Relaxed structures: P4/mmm CoPt(001) on Pnma LaFeO3(100)

6 cells of CoPt(001) on 1 of LaFeO3(100), with [100] along [001]; the film is strained by +3.5% and −2.5% in the plane and −0.6% along its normal. The learned potential PET-MAD placed the film on the substrate, for up to three pairs of terminations. DFT then relaxed up to 6 Å on each side of the interface, with the rest of the substrate held and the rest of the film rigid, and the same atoms of each slab alone.

The interface (24 Co, 14 Fe, 14 La, 42 O and 24 Pt atoms), relaxed in r2SCAN+rVV10:
118
Lattice="5.5332 0 0 0 7.8196 0 0 0 46.08" pbc="T T F"
O 3.807 0.089 6.665
O 3.803 3.819 6.665
O 0.402 1.957 7.536
La 2.934 5.866 7.495
Fe 5.383 0.086 7.71
La 2.817 1.957 7.718
Fe 5.381 3.827 7.709
O 5.338 5.861 7.702
O 1.54 4.141 8.735
O 1.538 7.588 8.732
O 4.352 0.262 9.304
O 4.351 3.643 9.302
La 0.08 5.864 10.186
O 2.384 1.955 10.328
Fe 2.748 0.021 10.366
Fe 2.749 3.89 10.366
O 3.104 5.865 10.354
La 5.513 1.955 10.569
O 1.223 4.206 11.589
O 1.223 7.522 11.589
O 3.972 0.311 11.93
O 3.972 3.599 11.93
La 2.731 5.865 12.967
Fe 0 0 13.133
O 0.413 1.955 13.055
Fe 0 3.91 13.133
O 5.12 5.865 13.211
La 2.802 1.955 13.299
O 1.561 4.221 14.337
O 1.561 7.508 14.337
O 4.328 0.311 14.701
O 4.328 3.599 14.701
La 0.035 5.865 15.739
O 2.353 1.955 15.827
Fe 2.767 0 15.905
Fe 2.767 3.91 15.905
O 3.18 5.865 15.983
La 5.498 1.955 16.071
O 1.206 4.221 17.109
O 1.206 7.508 17.109
O 3.972 0.311 17.473
O 3.972 3.599 17.473
La 2.731 5.865 18.511
O 0.413 1.955 18.599
Fe 0 0 18.677
Fe 0 3.91 18.677
La 2.802 1.955 18.843
O 5.12 5.865 18.755
O 1.561 4.221 19.88
O 1.561 7.508 19.88
O 4.303 0.345 20.171
O 4.33 3.574 20.254
La 0.056 5.893 21.318
Fe 2.769 3.933 21.424
O 3.188 5.843 21.41
Fe 2.813 7.772 21.42
O 2.402 1.938 21.462
La 5.498 1.944 21.603
O 1.2 4.21 22.611
O 4.173 0.134 22.818
O 1.373 7.473 22.842
O 3.987 3.729 23.083
La 2.786 5.857 24.001
O 0.265 1.91 24.05
La 2.713 1.902 24.061
Fe 0.028 3.897 24.324
Fe 5.458 7.785 24.396
O 5.154 5.799 24.602
O 1.795 4 25.289
O 3.331 0.044 25.376
Co 1.677 0.085 26.597
Co 4.786 5.328 26.624
Co 4.708 0.215 26.684
Co 1.75 2.768 26.83
Co 4.696 2.764 26.766
Co 1.833 5.251 26.816
Pt 3.242 6.65 28.438
Pt 3.185 1.438 28.469
Pt 3.337 4.053 28.503
Pt 0.455 6.643 28.51
Pt 0.429 1.42 28.578
Pt 0.522 4.039 28.713
Co 1.883 0.113 30.359
Co 4.566 0.119 30.369
Co 1.923 2.73 30.395
Co 4.576 2.703 30.393
Co 1.911 5.366 30.389
Co 4.589 5.392 30.385
Pt 0.475 1.432 32.227
Pt 3.242 1.432 32.227
Pt 0.475 4.038 32.227
Pt 3.242 4.038 32.227
Pt 0.475 6.645 32.227
Pt 3.242 6.645 32.227
Co 1.858 0.129 34.071
Co 4.625 0.129 34.071
Co 1.858 2.735 34.071
Co 4.625 2.735 34.071
Co 1.858 5.342 34.071
Co 4.625 5.342 34.071
Pt 0.475 1.432 35.915
Pt 3.242 1.432 35.915
Pt 0.475 4.038 35.915
Pt 3.242 4.038 35.915
Pt 0.475 6.645 35.915
Pt 3.242 6.645 35.915
Co 1.858 0.129 37.76
Co 4.625 0.129 37.76
Co 1.858 2.735 37.76
Co 4.625 2.735 37.76
Co 1.858 5.342 37.76
Co 4.625 5.342 37.76
Pt 0.475 1.432 39.604
Pt 3.242 1.432 39.604
Pt 0.475 4.038 39.604
Pt 3.242 4.038 39.604
Pt 0.475 6.645 39.604
Pt 3.242 6.645 39.604

The strained slab of P4/mmm CoPt(001) alone (24 Co and 24 Pt atoms), relaxed in r2SCAN+rVV10:
48
Lattice="5.5332 0 0 0 7.8196 0 0 0 25.92" pbc="T T F"
Co 1.822 1.194 6.547
Co 4.588 1.194 6.547
Co 1.822 3.801 6.547
Co 4.588 3.801 6.547
Co 1.822 6.407 6.547
Co 4.588 6.407 6.547
Pt 0.438 2.498 8.346
Pt 3.205 2.498 8.346
Pt 0.438 5.104 8.346
Pt 3.205 5.104 8.346
Pt 0.438 7.711 8.346
Pt 3.205 7.711 8.346
Co 1.822 1.194 10.187
Co 4.588 1.194 10.187
Co 1.822 3.801 10.187
Co 4.588 3.801 10.187
Co 1.822 6.407 10.187
Co 4.588 6.407 10.187
Pt 0.438 2.498 12.038
Pt 3.205 2.498 12.038
Pt 0.438 5.104 12.038
Pt 3.205 5.104 12.038
Pt 0.438 7.711 12.038
Pt 3.205 7.711 12.038
Co 1.822 1.194 13.882
Co 4.588 1.194 13.882
Co 1.822 3.801 13.882
Co 4.588 3.801 13.882
Co 1.822 6.407 13.882
Co 4.588 6.407 13.882
Pt 0.438 2.498 15.727
Pt 3.205 2.498 15.727
Pt 0.438 5.104 15.727
Pt 3.205 5.104 15.727
Pt 0.438 7.711 15.727
Pt 3.205 7.711 15.727
Co 1.822 1.194 17.571
Co 4.588 1.194 17.571
Co 1.822 3.801 17.571
Co 4.588 3.801 17.571
Co 1.822 6.407 17.571
Co 4.588 6.407 17.571
Pt 0.438 2.498 19.415
Pt 3.205 2.498 19.415
Pt 0.438 5.104 19.415
Pt 3.205 5.104 19.415
Pt 0.438 7.711 19.415
Pt 3.205 7.711 19.415

The interface (24 Co, 14 Fe, 14 La, 42 O and 24 Pt atoms), relaxed in r2SCAN+rVV10:
118
Lattice="5.5332 0 0 0 7.8196 0 0 0 46.08" pbc="T T F"
O 2.05 3.878 6.63
O 3.826 0.021 6.687
O 0.181 1.993 7.622
Fe 0.411 3.865 7.578
O 5.289 5.624 7.577
Fe 5.365 0.057 7.698
La 2.816 1.887 7.74
La 2.92 5.769 7.656
O 1.488 7.561 8.574
O 4.061 3.632 9.089
O 1.283 4.092 9.219
O 4.355 0.176 9.333
O 2.352 1.876 10.346
La 0.024 5.834 10.271
Fe 2.728 3.854 10.443
O 3.069 5.876 10.402
Fe 2.776 0.005 10.469
La 5.479 2.037 10.49
O 1.2 7.496 11.595
O 1.254 4.212 11.738
O 3.972 0.311 11.968
O 3.972 3.599 11.968
La 2.731 5.865 13.006
O 0.413 1.955 13.094
Fe 0 0 13.172
Fe 0 3.91 13.172
O 5.12 5.865 13.249
La 2.802 1.955 13.337
O 1.561 4.221 14.375
O 1.561 7.508 14.375
O 4.328 0.311 14.74
O 4.328 3.599 14.74
La 0.035 5.865 15.778
Fe 2.767 0 15.943
O 2.353 1.955 15.866
Fe 2.767 3.91 15.943
O 3.18 5.865 16.021
La 5.498 1.955 16.109
O 1.206 4.221 17.147
O 1.206 7.508 17.147
O 3.972 0.311 17.512
O 3.972 3.599 17.512
La 2.731 5.865 18.549
O 0.413 1.955 18.637
Fe 0 0 18.715
Fe 0 3.91 18.715
O 5.12 5.865 18.793
La 2.802 1.955 18.881
O 1.561 4.221 19.919
O 1.561 7.508 19.919
O 4.307 3.542 20.214
O 4.331 0.33 20.291
Fe 2.82 3.959 21.442
La 0.073 5.873 21.36
O 3.21 5.883 21.432
O 2.408 1.964 21.504
Fe 2.769 7.786 21.471
La 5.509 1.924 21.641
O 1.238 7.503 22.679
O 1.372 4.292 22.831
O 4.141 3.767 22.879
O 4.035 0.163 23.136
La 2.804 5.902 24.026
O 0.315 2.042 24.076
La 2.735 1.96 24.076
Fe 5.515 3.965 24.277
Fe 5.52 0.068 24.589
O 5.174 5.862 24.715
O 1.855 7.745 25.343
O 3.119 3.866 25.425
Co 4.568 3.619 26.705
Co 1.707 3.861 26.694
Co 4.717 6.464 26.651
Co 4.696 1.087 26.774
Co 1.7 1.153 26.867
Co 1.791 6.476 26.85
Pt 0.4 5.086 28.509
Pt 3.196 5.095 28.512
Pt 3.26 7.69 28.549
Pt 0.408 2.491 28.552
Pt 3.152 2.471 28.556
Pt 0.439 7.686 28.737
Co 1.834 1.19 30.441
Co 4.55 1.221 30.434
Co 1.819 3.795 30.405
Co 4.567 3.787 30.413
Co 4.554 6.334 30.43
Co 1.829 6.369 30.434
Pt 0.428 2.482 32.271
Pt 3.195 2.482 32.271
Pt 0.428 5.088 32.271
Pt 3.195 5.088 32.271
Pt 0.428 7.695 32.271
Pt 3.195 7.695 32.271
Co 1.812 1.179 34.116
Co 4.578 1.179 34.116
Co 1.812 3.785 34.116
Co 4.578 3.785 34.116
Co 1.812 6.392 34.116
Co 4.578 6.392 34.116
Pt 0.428 2.482 35.96
Pt 3.195 2.482 35.96
Pt 0.428 5.088 35.96
Pt 3.195 5.088 35.96
Pt 0.428 7.695 35.96
Pt 3.195 7.695 35.96
Co 1.812 1.179 37.805
Co 4.578 1.179 37.805
Co 1.812 3.785 37.805
Co 4.578 3.785 37.805
Co 1.812 6.392 37.805
Co 4.578 6.392 37.805
Pt 0.428 2.482 39.649
Pt 3.195 2.482 39.649
Pt 0.428 5.088 39.649
Pt 3.195 5.088 39.649
Pt 0.428 7.695 39.649
Pt 3.195 7.695 39.649

The interface (24 Co, 14 Fe, 14 La, 42 O and 24 Pt atoms), relaxed in r2SCAN+rVV10:
118
Lattice="5.5332 0 0 0 7.8196 0 0 0 48" pbc="T T F"
O 3.807 0.089 7.357
O 3.803 3.819 7.357
O 0.402 1.957 8.227
La 2.934 5.866 8.187
Fe 5.383 0.086 8.402
La 2.817 1.957 8.41
Fe 5.381 3.827 8.401
O 5.338 5.861 8.394
O 1.54 4.141 9.427
O 1.538 7.588 9.424
O 4.352 0.262 9.996
O 4.351 3.643 9.994
La 0.08 5.864 10.877
O 2.384 1.955 11.02
O 3.104 5.865 11.046
Fe 2.748 0.021 11.057
Fe 2.749 3.89 11.058
La 5.513 1.955 11.261
O 1.223 4.206 12.281
O 1.223 7.522 12.281
O 3.972 0.311 12.621
O 3.972 3.599 12.621
O 0.413 1.955 13.747
La 2.731 5.865 13.659
Fe 0 0 13.825
Fe 0 3.91 13.825
O 5.12 5.865 13.903
La 2.802 1.955 13.991
O 1.561 4.221 15.029
O 1.561 7.508 15.029
O 4.328 0.311 15.393
O 4.328 3.599 15.393
La 0.035 5.865 16.431
O 2.353 1.955 16.519
Fe 2.767 0 16.597
Fe 2.767 3.91 16.597
O 3.18 5.865 16.675
La 5.498 1.955 16.763
O 1.206 4.221 17.8
O 1.206 7.508 17.8
O 3.972 0.311 18.165
O 3.972 3.599 18.165
La 2.731 5.865 19.203
O 0.413 1.955 19.291
Fe 0 0 19.369
Fe 0 3.91 19.369
O 5.12 5.865 19.447
La 2.802 1.955 19.535
O 1.561 4.221 20.572
O 1.561 7.508 20.572
O 4.323 0.3 20.942
O 4.323 3.61 20.942
La 0.024 5.867 21.967
Fe 2.764 0.004 22.13
O 2.394 1.956 22.067
Fe 2.765 3.908 22.129
O 3.141 5.865 22.198
La 5.487 1.954 22.317
O 1.142 4.125 23.235
O 1.145 7.605 23.238
O 3.916 0.264 23.78
O 3.914 3.65 23.784
La 2.787 5.868 24.696
O 0.211 1.955 24.797
O 5.178 5.869 24.758
Fe 0.039 3.966 24.857
Fe 0.035 7.773 24.866
La 2.686 1.957 25.03
O 1.703 4.074 25.785
O 1.727 7.665 25.778
Pt 4.452 4.555 27.736
Pt 4.398 1.949 27.811
Pt 1.689 4.539 27.809
Pt 1.629 7.181 27.794
Pt 4.403 7.162 27.75
Pt 1.621 1.951 27.953
Co 0.226 0.589 29.607
Co 3.047 0.604 29.588
Co 0.239 3.308 29.606
Co 3.073 3.298 29.588
Co 0.317 5.87 29.56
Co 2.977 5.856 29.567
Pt 1.634 1.952 31.448
Pt 4.401 1.95 31.46
Pt 1.665 4.556 31.456
Pt 4.427 4.565 31.466
Pt 1.63 7.168 31.47
Pt 4.395 7.157 31.469
Co 0.26 0.649 33.287
Co 3.026 0.649 33.287
Co 0.26 3.256 33.287
Co 3.026 3.256 33.287
Co 0.26 5.862 33.287
Co 3.026 5.862 33.287
Pt 1.643 1.952 35.131
Pt 4.41 1.952 35.131
Pt 1.643 4.559 35.131
Pt 4.41 4.559 35.131
Pt 1.643 7.166 35.131
Pt 4.41 7.166 35.131
Co 0.26 0.649 36.975
Co 3.026 0.649 36.975
Co 0.26 3.256 36.975
Co 3.026 3.256 36.975
Co 0.26 5.862 36.975
Co 3.026 5.862 36.975
Pt 1.643 1.952 38.82
Pt 4.41 1.952 38.82
Pt 1.643 4.559 38.82
Pt 4.41 4.559 38.82
Pt 1.643 7.166 38.82
Pt 4.41 7.166 38.82
Co 0.26 0.649 40.664
Co 3.026 0.649 40.664
Co 0.26 3.256 40.664
Co 3.026 3.256 40.664
Co 0.26 5.862 40.664
Co 3.026 5.862 40.664

The strained slab of P4/mmm CoPt(001) alone (24 Co and 24 Pt atoms), relaxed in r2SCAN+rVV10:
48
Lattice="5.5332 0 0 0 7.8196 0 0 0 25.92" pbc="T T F"
Pt 1.634 1.954 6.556
Pt 4.4 1.954 6.556
Pt 1.634 4.561 6.556
Pt 4.4 4.561 6.556
Pt 1.634 7.167 6.556
Pt 4.4 7.167 6.556
Co 0.251 0.651 8.321
Co 3.017 0.651 8.321
Co 0.251 3.258 8.321
Co 3.017 3.258 8.321
Co 0.251 5.864 8.321
Co 3.017 5.864 8.321
Pt 1.634 1.954 10.22
Pt 4.4 1.954 10.22
Pt 1.634 4.561 10.22
Pt 4.4 4.561 10.22
Pt 1.634 7.167 10.22
Pt 4.4 7.167 10.22
Co 0.25 0.651 12.038
Co 3.017 0.651 12.038
Co 0.25 3.257 12.038
Co 3.017 3.257 12.038
Co 0.25 5.864 12.038
Co 3.017 5.864 12.038
Pt 1.634 1.954 13.882
Pt 4.4 1.954 13.882
Pt 1.634 4.561 13.882
Pt 4.4 4.561 13.882
Pt 1.634 7.167 13.882
Pt 4.4 7.167 13.882
Co 0.25 0.651 15.727
Co 3.017 0.651 15.727
Co 0.25 3.257 15.727
Co 3.017 3.257 15.727
Co 0.25 5.864 15.727
Co 3.017 5.864 15.727
Pt 1.634 1.954 17.571
Pt 4.4 1.954 17.571
Pt 1.634 4.561 17.571
Pt 4.4 4.561 17.571
Pt 1.634 7.167 17.571
Pt 4.4 7.167 17.571
Co 0.25 0.651 19.415
Co 3.017 0.651 19.415
Co 0.25 3.257 19.415
Co 3.017 3.257 19.415
Co 0.25 5.864 19.415
Co 3.017 5.864 19.415
